Relaxed surfaces of ZrNb3Mn4Si4 (Pm)

Miller indices refer to the conventional cell with roughly a = 6.3 Å, b = 3.7 Å, c = 7.4 Å, beta = 90.1°. A slab's termination, or an adsorbate's site, needn't be the most stable one. Unless it was free, the lattice is the bulk crystal's, which may come from another functional.

A (101) slab (24 Mn, 18 Nb, 24 Si and 6 Zr atoms), relaxed in r2SCAN with the first 24 atoms held:
72
Lattice="3.5966 0 0 0 19.8544 0 0 0 28.5216" pbc="T T F"
Nb 0 6.724 12.439
Nb 0 16.651 12.439
Si 1.798 4.764 12.456
Si 1.798 14.691 12.456
Nb 1.798 2.005 12.824
Nb 1.798 11.932 12.824
Mn 0 9.723 13.255
Mn 0 19.65 13.255
Si 1.798 8.196 13.654
Si 1.798 18.123 13.654
Mn 0 4.02 13.87
Mn 0 13.947 13.87
Mn 1.798 5.891 14.636
Mn 1.798 15.818 14.636
Si 0 1.734 14.775
Si 0 11.661 14.775
Mn 1.798 0.21 15.214
Mn 1.798 10.137 15.214
Zr 0 7.913 15.685
Zr 0 17.84 15.685
Nb 1.798 3.215 16.022
Nb 1.798 13.142 16.022
Si 0 5.171 16.082
Si 0 15.098 16.082
Si 1.798 0.518 7.4
Si 1.798 10.445 7.4
Nb 0 2.405 7.689
Nb 0 12.333 7.689
Nb 1.798 7.855 8.08
Nb 1.798 17.782 8.08
Mn 0 5.667 8.178
Mn 0 15.594 8.178
Si 1.798 4.024 8.612
Si 1.798 13.951 8.612
Mn 0 9.745 8.907
Mn 0 19.672 8.907
Mn 1.798 1.69 9.653
Mn 1.798 11.618 9.653
Si 0 7.508 9.906
Si 0 17.435 9.906
Mn 1.798 5.972 10.25
Mn 1.798 15.9 10.25
Zr 0 3.758 10.71
Zr 0 13.685 10.71
Si 0 1.013 11.129
Nb 1.798 8.985 11.117
Si 0 10.94 11.129
Nb 1.798 18.913 11.117
Nb 0 0.979 17.377
Si 1.798 8.944 17.399
Nb 0 10.907 17.377
Si 1.798 18.871 17.399
Nb 1.798 6.177 17.745
Nb 1.798 16.104 17.745
Mn 0 3.956 18.203
Mn 0 13.884 18.203
Si 1.798 2.418 18.614
Si 1.798 12.345 18.614
Mn 0 8.226 18.805
Mn 0 18.153 18.805
Mn 1.798 0.157 19.598
Mn 1.798 10.085 19.598
Si 0 5.925 19.713
Si 0 15.852 19.713
Mn 1.798 4.36 20.19
Mn 1.798 14.287 20.19
Zr 0 2.137 20.607
Zr 0 12.064 20.607
Nb 1.798 7.456 20.744
Nb 1.798 17.383 20.744
Si 0 9.315 21.049
Si 0 19.242 21.049

A (11-2) slab (40 Mn, 30 Nb, 40 Si and 10 Zr atoms), relaxed in r2SCAN with the first 36 atoms held:
120
Lattice="10.4571 0 0 4.8716 13.9633 0 0 0 25.9249" pbc="T T F"
Si 9.896 0.719 11.136
Si 3.239 4.14 11.074
Si 12.332 7.7 11.136
Si 5.674 11.122 11.074
Mn 10.065 6.936 11.178
Mn 12.501 13.917 11.178
Mn 9.525 4.566 12.331
Mn 11.961 11.547 12.331
Si 3.49 0.318 12.443
Si 7.241 3.837 12.371
Si 5.926 7.3 12.443
Si 9.677 10.819 12.371
Nb 5.777 1.656 12.655
Nb 8.213 8.637 12.655
Zr 12.21 5.548 12.807
Zr 14.646 12.53 12.807
Mn 1.173 0.794 12.942
Mn 3.609 7.776 12.942
Mn 3.079 2.713 13.004
Mn 5.515 9.695 13.004
Nb 4.933 4.935 13.134
Nb 7.368 11.916 13.134
Nb 8.897 1.878 13.264
Nb 11.332 8.86 13.264
Si 11.222 3.151 13.49
Si 13.658 10.132 13.49
Mn 7.591 5.946 13.594
Si 9.858 6.711 13.551
Mn 10.027 12.928 13.594
Si 12.294 13.692 13.551
Mn 7.051 3.576 14.747
Mn 9.487 10.558 14.747
Si 4.767 2.847 14.787
Si 7.203 9.829 14.787
Si 3.452 6.31 14.859
Si 5.888 13.292 14.859
Si 12.108 5.72 7.476
Mn 3.941 6.489 7.48
Si 14.544 12.701 7.476
Mn 6.377 13.47 7.48
Si 8.47 2.307 7.569
Si 10.906 9.289 7.569
Zr 4.353 0.504 7.993
Nb 10.655 3.663 8.042
Zr 6.789 7.486 7.993
Nb 13.091 10.645 8.042
Mn 6.141 2.707 8.077
Mn 8.073 4.721 8.089
Mn 8.577 9.689 8.077
Mn 10.509 11.702 8.089
Nb 9.917 6.942 8.418
Nb 12.352 13.923 8.418
Si 1.915 1.719 8.541
Nb 3.331 3.864 8.535
Si 5.681 5.084 8.515
Si 4.351 8.7 8.541
Nb 5.767 10.845 8.535
Si 8.116 12.065 8.515
Mn 10.048 0.923 8.713
Mn 12.483 7.905 8.713
Mn 12.012 5.547 9.922
Mn 14.448 12.529 9.922
Si 9.687 4.845 10.032
Si 12.123 11.826 10.032
Si 5.959 1.293 10.066
Si 8.395 8.275 10.066
Nb 8.257 2.639 10.268
Nb 10.693 9.621 10.268
Zr 4.24 6.552 10.36
Zr 6.676 13.533 10.36
Mn 3.632 1.776 10.472
Mn 6.068 8.758 10.472
Mn 5.562 3.711 10.554
Mn 7.998 10.693 10.554
Nb 7.362 5.919 10.685
Nb 9.798 12.901 10.685
Nb 11.37 2.854 10.81
Nb 13.806 9.835 10.81
Nb 3.315 0.668 15.1
Nb 5.751 7.649 15.1
Zr 9.777 4.576 15.247
Zr 12.212 11.558 15.247
Mn 11.591 6.798 15.388
Mn 14.027 13.779 15.388
Mn 0.609 1.738 15.462
Mn 3.045 8.72 15.462
Nb 2.467 3.923 15.554
Nb 4.903 10.904 15.554
Nb 6.408 0.907 15.665
Nb 8.844 7.889 15.665
Si 8.706 2.185 15.875
Si 7.407 5.68 15.913
Si 11.142 9.166 15.875
Si 9.843 12.662 15.913
Mn 5.11 4.949 16.034
Mn 7.546 11.931 16.034
Mn 4.636 2.606 17.221
Mn 7.072 9.587 17.221
Si 2.318 1.813 17.342
Si 4.754 8.795 17.342
Si 11.497 5.362 17.394
Nb 3.318 6.639 17.385
Si 13.933 12.343 17.394
Nb 5.754 13.62 17.385
Nb 10.454 2.951 17.694
Zr 7.272 3.579 17.68
Nb 12.89 9.933 17.694
Zr 9.708 10.56 17.68
Mn 9.112 5.811 17.832
Mn 11.548 12.792 17.832
Mn 8.612 0.794 17.93
Nb 6.448 6.871 17.887
Mn 11.048 7.775 17.93
Nb 8.884 13.853 17.887
Si 6.203 1.159 18.402
Mn 2.719 3.972 18.445
Si 8.639 8.14 18.402
Mn 5.155 10.954 18.445
Si 4.96 4.864 18.505
Si 7.396 11.845 18.505

A (112) slab (40 Mn, 30 Nb, 40 Si and 10 Zr atoms), relaxed in r2SCAN with the first 36 atoms held:
120
Lattice="10.4571 0 0 -5.0246 13.909 0 0 0 25.9896" pbc="T T F"
Si 7.241 5.284 11.115
Si 4.729 12.238 11.115
Si 5.964 1.836 11.186
Mn 3.647 2.525 11.214
Si 3.452 8.791 11.186
Mn 1.135 9.48 11.214
Si -0.561 2.183 12.392
Mn 3.079 4.915 12.35
Si 0.765 5.567 12.396
Si -3.073 9.137 12.392
Mn 0.567 11.869 12.35
Si -1.748 12.522 12.396
Zr 1.791 0.829 12.664
Zr -0.721 7.783 12.664
Nb 5.777 3.912 12.834
Nb 3.265 10.867 12.834
Mn 7.629 1.662 12.954
Mn 7.051 6.746 13.005
Mn 5.117 8.616 12.954
Mn 4.539 13.701 13.005
Nb -1.561 4.495 13.118
Nb -4.073 11.45 13.118
Nb 4.971 0.615 13.326
Nb 2.459 7.57 13.326
Si 4.767 6.25 13.54
Si 2.255 13.204 13.54
Si 3.49 2.803 13.611
Mn 1.173 3.492 13.639
Si 0.978 9.757 13.611
Mn -1.339 10.446 13.639
Si 7.422 3.149 14.817
Mn 0.605 5.881 14.775
Si -1.709 6.533 14.821
Si 4.91 10.103 14.817
Mn -1.907 12.836 14.775
Si -4.222 13.488 14.821
Si 5.676 3.687 7.406
Si 3.164 10.642 7.406
Si 4.427 0.311 7.473
Mn 7.985 2.962 7.483
Si 1.915 7.266 7.473
Mn 5.473 9.916 7.483
Zr 4.21 5.829 7.828
Zr 1.697 12.783 7.828
Mn -0.48 6.781 7.947
Mn -2.993 13.735 7.947
Mn 1.551 4.753 8.041
Mn -0.961 11.708 8.041
Nb 0.285 2.049 8.262
Nb -2.227 9.004 8.262
Nb 3.381 2.575 8.378
Nb 0.868 9.529 8.378
Si -0.789 4.356 8.562
Nb 7.334 5.571 8.57
Si -3.301 11.31 8.562
Nb 4.822 12.525 8.57
Si 8.448 0.822 8.654
Mn 6.107 1.623 8.712
Si 5.936 7.777 8.654
Mn 3.595 8.578 8.712
Mn 5.594 3.944 9.873
Mn 3.082 10.898 9.873
Si 1.946 1.187 10.017
Si 3.262 4.611 9.98
Si -0.566 8.142 10.017
Si 0.75 11.566 9.98
Zr 1.76 6.814 10.231
Zr -0.753 13.768 10.231
Nb 8.257 2.947 10.422
Nb 5.745 9.901 10.422
Mn 10.102 0.694 10.489
Mn 7.59 7.648 10.489
Mn -0.924 5.747 10.554
Mn -3.437 12.701 10.554
Nb 0.894 3.512 10.661
Nb -1.618 10.467 10.661
Nb 4.915 6.615 10.878
Nb 2.403 13.57 10.878
Zr 9.777 1.779 15.113
Zr 7.265 8.734 15.113
Nb 3.335 4.899 15.297
Nb 0.823 11.853 15.297
Mn 5.148 2.68 15.42
Mn 2.636 9.635 15.42
Mn 7.086 0.761 15.475
Nb 6.419 5.46 15.543
Mn 4.574 7.716 15.475
Nb 3.906 12.415 15.543
Nb 2.485 1.579 15.725
Nb -0.028 8.534 15.725
Si 4.775 0.303 15.9
Si 2.262 7.257 15.9
Si 1.033 3.781 15.979
Si -1.479 10.735 15.979
Mn -1.334 4.46 16.087
Mn -3.846 11.414 16.087
Mn -1.863 6.764 17.271
Mn -4.375 13.718 17.271
Si 8.794 0.582 17.371
Si 4.983 4.094 17.407
Si 6.282 7.536 17.371
Si 2.47 11.049 17.407
Zr 7.346 2.788 17.512
Zr 4.834 9.743 17.512
Nb 0.843 5.862 17.555
Nb -1.669 12.816 17.555
Nb 3.919 6.388 17.693
Nb 1.406 13.343 17.693
Mn 2.639 3.664 17.916
Mn 0.126 10.619 17.916
Mn 4.619 1.629 17.985
Nb 0.06 2.602 17.984
Mn 2.106 8.584 17.985
Nb -2.453 9.556 17.984
Si 2.24 1.208 18.398
Si -0.273 8.162 18.398
Mn 6.739 5.43 18.528
Mn 4.226 12.384 18.528
Si -1.336 4.678 18.58
Si -3.849 11.633 18.58

A (001) slab (16 Mn, 12 Nb, 16 Si and 4 Zr atoms), relaxed in r2SCAN with the first 18 atoms held:
48
Lattice="3.5966 0 0 0 12.9214 0 0 0 28.9966" pbc="T T F"
Si 0 1.525 11.638
Si 0 7.986 11.638
Mn 0 5.574 12.14
Mn 0 12.035 12.14
Mn 1.798 0.877 13.086
Mn 1.798 7.338 13.086
Si 1.798 4.894 13.565
Si 1.798 11.355 13.565
Nb 0 3.017 13.907
Nb 0 9.478 13.907
Zr 0 6.265 15.09
Zr 0 12.726 15.09
Si 1.798 1.767 15.416
Si 1.798 8.227 15.416
Mn 1.798 4.159 15.96
Mn 1.798 10.62 15.96
Mn 0 2.368 16.896
Mn 0 8.828 16.896
Zr 0 6.164 7.515
Zr 0 12.624 7.515
Si 1.798 1.622 7.796
Si 1.798 8.083 7.796
Mn 1.798 4.066 8.369
Mn 1.798 10.527 8.369
Mn 0 2.298 9.254
Mn 0 8.759 9.254
Si 0 4.754 9.858
Si 0 11.214 9.858
Nb 1.798 0.193 10.174
Nb 1.798 6.654 10.174
Nb 1.798 3.435 11.306
Nb 1.798 9.895 11.306
Si 0 4.803 17.45
Si 0 11.264 17.45
Nb 1.798 0.266 17.768
Nb 1.798 6.727 17.768
Nb 1.798 3.472 18.92
Nb 1.798 9.933 18.92
Si 0 1.559 19.217
Si 0 8.02 19.217
Mn 0 5.614 19.795
Mn 0 12.074 19.795
Mn 1.798 0.985 20.816
Mn 1.798 7.446 20.816
Nb 0 3.121 21.343
Si 1.798 4.926 21.258
Nb 0 9.581 21.343
Si 1.798 11.386 21.258

A (111) slab (32 Mn, 24 Nb, 32 Si and 8 Zr atoms), relaxed in r2SCAN with the first 36 atoms held:
96
Lattice="8.399 0 0 -3.1755 14.4438 0 0 0 26.3289" pbc="T T F"
Si 4.395 7.118 11.302
Si 2.807 14.34 11.302
Si 0.182 6.926 11.391
Si -1.406 14.148 11.391
Nb 3.879 1.507 11.607
Nb 2.291 8.729 11.607
Zr 0.69 2.118 11.838
Zr -0.898 9.34 11.838
Si 6.931 3.765 12.096
Si 2.805 3.893 12.071
Si 5.343 10.987 12.096
Si 1.217 11.115 12.071
Mn 0.69 4.897 12.674
Mn -0.897 12.119 12.674
Nb 6.456 6.236 12.835
Nb 4.868 13.458 12.835
Mn 6.516 1.488 13.014
Mn 4.928 8.71 13.014
Mn 4.878 3.601 13.315
Mn 3.29 10.823 13.315
Nb 3.342 6.075 13.49
Nb 1.754 13.297 13.49
Mn 2.341 0.188 13.677
Mn 0.754 7.41 13.677
Si 4.442 1.348 14.21
Si 2.855 8.57 14.21
Si 0.23 1.157 14.298
Si -1.358 8.379 14.298
Nb 2.339 2.96 14.515
Nb 0.751 10.182 14.515
Zr 7.549 3.571 14.745
Zr 5.961 10.792 14.745
Si 5.391 5.218 15.003
Si 1.265 5.345 14.979
Si 3.803 12.44 15.003
Si -0.323 12.567 14.979
Mn 7.63 0.78 7.503
Mn 6.042 8.002 7.503
Mn 3.875 4.483 7.879
Mn 2.287 11.705 7.879
Nb 6.401 3.158 8.016
Nb 4.813 10.38 8.016
Si 1.728 5.486 8.37
Si 5.994 5.652 8.354
Si 0.14 12.708 8.37
Si 4.406 12.874 8.354
Nb 3.804 7.174 8.822
Nb 2.217 14.396 8.822
Zr 2.178 0.581 8.941
Zr 0.59 7.803 8.941
Si 4.261 2.33 9.093
Si 0.186 2.384 9.073
Si -1.402 9.606 9.073
Si 2.674 9.552 9.093
Mn 2.234 3.5 9.723
Mn 0.647 10.722 9.723
Nb -0.389 4.809 9.92
Nb -1.976 12.031 9.92
Mn 8.054 0.028 10.107
Mn 6.467 7.25 10.107
Mn 6.435 2.155 10.341
Mn 4.847 9.377 10.341
Nb 4.883 4.606 10.605
Nb 3.295 11.828 10.605
Mn 2.305 5.939 10.733
Mn 0.717 13.161 10.733
Mn -0.88 6.36 15.612
Mn -2.468 13.582 15.612
Nb 6.498 0.478 15.742
Nb 4.91 7.7 15.742
Mn 4.961 2.936 15.982
Mn 3.373 10.158 15.982
Mn 3.336 5.075 16.241
Mn 1.748 12.297 16.241
Nb 3.386 0.289 16.402
Nb 1.799 7.511 16.402
Mn 0.787 1.547 16.642
Mn -0.801 8.769 16.642
Si 2.774 2.748 17.187
Si 1.186 9.97 17.187
Si 7.177 2.703 17.304
Nb 0.794 4.456 17.269
Si 5.589 9.925 17.304
Nb -0.794 11.678 17.269
Zr 5.988 5.072 17.651
Zr 4.4 12.294 17.651
Si -0.224 6.728 17.986
Si 3.782 6.711 18.007
Si -1.812 13.95 17.986
Si 2.195 13.933 18.007
Nb 4.936 1.99 18.313
Nb 3.348 9.212 18.313
Mn 7.559 0.589 18.495
Mn 5.971 7.811 18.495
Mn 3.485 4.34 18.888
Mn 1.897 11.562 18.888

A (102) slab (16 Mn, 12 Nb, 16 Si and 4 Zr atoms, net moment 0.9 μB), relaxed in r2SCAN with the first 19 atoms held:
48
Lattice="3.5966 0 0 0 14.9322 0 0 0 27.7006" pbc="T T F"
Zr 0 7.945 11.53
Mn 0 14.413 11.922
Nb 0 11.313 12.144
Si 0 1.812 12.715
Si 0 5.488 12.811
Si 1.798 9.468 12.808
Si 1.798 13.103 12.803
Nb 1.798 3.622 13.402
Mn 1.798 0.519 13.633
Nb 1.798 6.987 14.068
Mn 0 9.234 14.388
Mn 1.798 11.253 14.492
Zr 0 13.508 14.813
Mn 0 5.045 15.206
Nb 0 1.945 15.428
Si 0 7.376 15.999
Si 1.798 0.1 16.092
Si 1.798 3.735 16.087
Si 0 11.052 16.095
Nb 1.798 10.908 7.671
Mn 0 12.998 7.733
Mn 1.798 0.064 7.835
Zr 0 2.344 8.213
Mn 0 8.931 8.451
Nb 0 5.733 9.088
Si 1.798 7.534 9.449
Si 1.798 3.874 9.456
Si 0 11.23 9.506
Si 0 14.886 9.532
Nb 1.798 13.032 10.148
Mn 1.798 9.891 10.347
Nb 1.798 1.44 10.745
Mn 0 3.67 11.093
Mn 1.798 5.659 11.198
Nb 1.798 9.183 16.676
Mn 1.798 6.095 16.871
Nb 1.798 12.548 17.321
Mn 0 14.811 17.64
Mn 1.798 1.863 17.794
Zr 0 4.178 18.198
Mn 0 10.583 18.518
Nb 0 7.553 18.623
Si 1.798 5.814 19.297
Si 0 12.94 19.259
Si 0 1.621 19.414
Si 1.798 9.302 19.371
Nb 1.798 14.718 19.744
Mn 1.798 11.624 20.247

A (110) slab (32 Mn, 24 Nb, 32 Si and 8 Zr atoms), relaxed in r2SCAN with the first 36 atoms held:
96
Lattice="7.59 0 0 -0.1054 14.7883 0 0 0 27.3505" pbc="T T F"
Si 6.568 2.556 11.359
Si 6.515 9.95 11.359
Mn 3.268 6.804 11.666
Mn 3.215 14.199 11.666
Nb 6.255 0.012 12.001
Nb 6.202 7.406 12.001
Zr 2.415 4.084 12.21
Zr 2.363 11.478 12.21
Mn 7.05 4.666 12.534
Mn 6.997 12.06 12.534
Si 2.758 1.497 12.828
Si 2.705 8.891 12.828
Si 4.756 5.38 12.931
Si 4.703 12.774 12.931
Mn 0.42 2.257 13.251
Mn 0.367 9.651 13.251
Nb 5.092 2.822 13.566
Nb 5.039 10.216 13.566
Nb 1.206 6.913 13.785
Nb 1.153 14.307 13.785
Mn 4.243 0.108 14.113
Mn 4.19 7.502 14.113
Si 0.879 4.396 14.442
Si 0.826 11.79 14.442
Si 6.568 0.807 14.502
Si 6.515 8.201 14.502
Mn 3.268 5.055 14.809
Mn 3.215 12.449 14.809
Nb 6.202 5.657 15.144
Nb 6.149 13.051 15.144
Zr 2.415 2.334 15.352
Zr 2.363 9.729 15.352
Mn 7.05 2.917 15.677
Mn 6.997 10.311 15.677
Si 2.705 7.142 15.971
Si 2.652 14.536 15.971
Mn 4.234 3.492 7.747
Mn 4.181 10.886 7.747
Nb 1.27 3.033 7.769
Nb 1.217 10.427 7.769
Si 0.891 0.559 8.01
Si 0.839 7.953 8.01
Si 6.588 4.188 8.175
Si 6.536 11.582 8.175
Mn 3.243 1.168 8.503
Mn 3.19 8.562 8.503
Nb 6.326 1.728 8.987
Zr 2.347 5.801 9.03
Nb 6.274 9.122 8.987
Zr 2.294 13.195 9.03
Mn 7.068 6.352 9.25
Mn 7.015 13.747 9.25
Si 4.758 7.066 9.675
Si 4.705 14.46 9.675
Si 2.801 3.264 9.752
Si 2.749 10.658 9.752
Mn 0.449 3.987 10.115
Mn 0.397 11.381 10.115
Nb 5.122 4.56 10.421
Nb 5.069 11.954 10.421
Nb 1.207 1.251 10.635
Nb 1.154 8.645 10.635
Mn 4.254 1.804 10.943
Mn 4.201 9.198 10.943
Si 0.869 6.129 11.279
Si 0.816 13.523 11.279
Si 4.74 3.622 16.049
Si 4.687 11.016 16.049
Mn 0.438 0.533 16.386
Mn 0.386 7.927 16.386
Nb 5.072 1.046 16.684
Nb 5.019 8.44 16.684
Nb 1.246 5.168 16.893
Nb 1.193 12.562 16.893
Mn 4.195 5.753 17.237
Mn 4.143 13.147 17.237
Si 6.568 6.417 17.557
Si 6.515 13.812 17.557
Si 0.922 2.709 17.729
Si 0.869 10.103 17.729
Mn 3.333 3.337 18.058
Nb 6.161 3.885 18.149
Mn 3.281 10.731 18.058
Nb 6.108 11.279 18.149
Zr 2.408 0.539 18.509
Zr 2.356 7.934 18.509
Mn 7.032 1.133 18.833
Mn 6.98 8.527 18.833
Si 2.739 5.358 19.182
Si 2.687 12.753 19.182
Si 4.746 1.801 19.284
Si 4.693 9.195 19.284
Nb 5.013 6.628 19.535
Nb 4.961 14.022 19.535
Mn 0.274 5.979 19.618
Mn 0.222 13.373 19.618
